Relaxed crystal structures

PdAsSe (P213), relaxed in PBE:
{"group": "P2_13", "cell": {"a": 6.179}, "sites": [["Pd", "4a", 0.2433, 0.2433, 0.2433], ["As", "4a", 0.6335, 0.6335, 0.6335], ["Se", "4a", 0.8638, 0.8638, 0.8638]]}

IrAsSe (P213), relaxed in PBE:
{"group": "P2_13", "cell": {"a": 6.011}, "sites": [["Ir", "4a", 0.2455, 0.2455, 0.2455], ["As", "4a", 0.6298, 0.6298, 0.6298], ["Se", "4a", 0.8675, 0.8675, 0.8675]]}

OsAsSe (P213), relaxed in PBE:
{"group": "P2_13", "cell": {"a": 6.036}, "sites": [["Os", "4a", 0.2471, 0.2471, 0.2471], ["As", "4a", 0.6255, 0.6255, 0.6255], ["Se", "4a", 0.8708, 0.8708, 0.8708]]}

OsSeS (P213), relaxed in PBE:
{"group": "P2_13", "cell": {"a": 5.837}, "sites": [["Os", "4a", 0.2406, 0.2406, 0.2406], ["S", "4a", 0.6316, 0.6316, 0.6316], ["Se", "4a", 0.8716, 0.8716, 0.8716]]}

LaIrSi (P213), relaxed in PBE:
{"group": "P2_13", "cell": {"a": 6.43}, "sites": [["La", "4a", 0.1358, 0.1358, 0.1358], ["Ir", "4a", 0.4262, 0.4262, 0.4262], ["Si", "4a", 0.8411, 0.8411, 0.8411]]}

LaIrB (P213), relaxed in PBE:
{"group": "P2_13", "cell": {"a": 6.014}, "sites": [["La", "4a", 0.1261, 0.1261, 0.1261], ["Ir", "4a", 0.4057, 0.4057, 0.4057], ["B", "4a", 0.8437, 0.8437, 0.8437]]}

YPtB (P213), relaxed in PBE:
{"group": "P2_13", "cell": {"a": 5.854}, "sites": [["Y", "4a", 0.093, 0.093, 0.093], ["Pt", "4a", 0.4209, 0.4209, 0.4209], ["B", "4a", 0.8209, 0.8209, 0.8209]]}

ScIrSi (P213), relaxed in PBE:
{"group": "P2_13", "cell": {"a": 6.046}, "sites": [["Sc", "4a", 0.097, 0.097, 0.097], ["Ir", "4a", 0.454, 0.454, 0.454], ["Si", "4a", 0.8174, 0.8174, 0.8174]]}

LaNiB (P213), relaxed in PBE:
{"group": "P2_13", "cell": {"a": 5.792}, "sites": [["La", "4a", 0.1302, 0.1302, 0.1302], ["Ni", "4a", 0.4044, 0.4044, 0.4044], ["B", "4a", 0.8444, 0.8444, 0.8444]]}

CaPtB (P213), relaxed in PBE:
{"group": "P2_13", "cell": {"a": 5.903}, "sites": [["Ca", "4a", 0.1115, 0.1115, 0.1115], ["Pt", "4a", 0.4061, 0.4061, 0.4061], ["B", "4a", 0.8383, 0.8383, 0.8383]]}
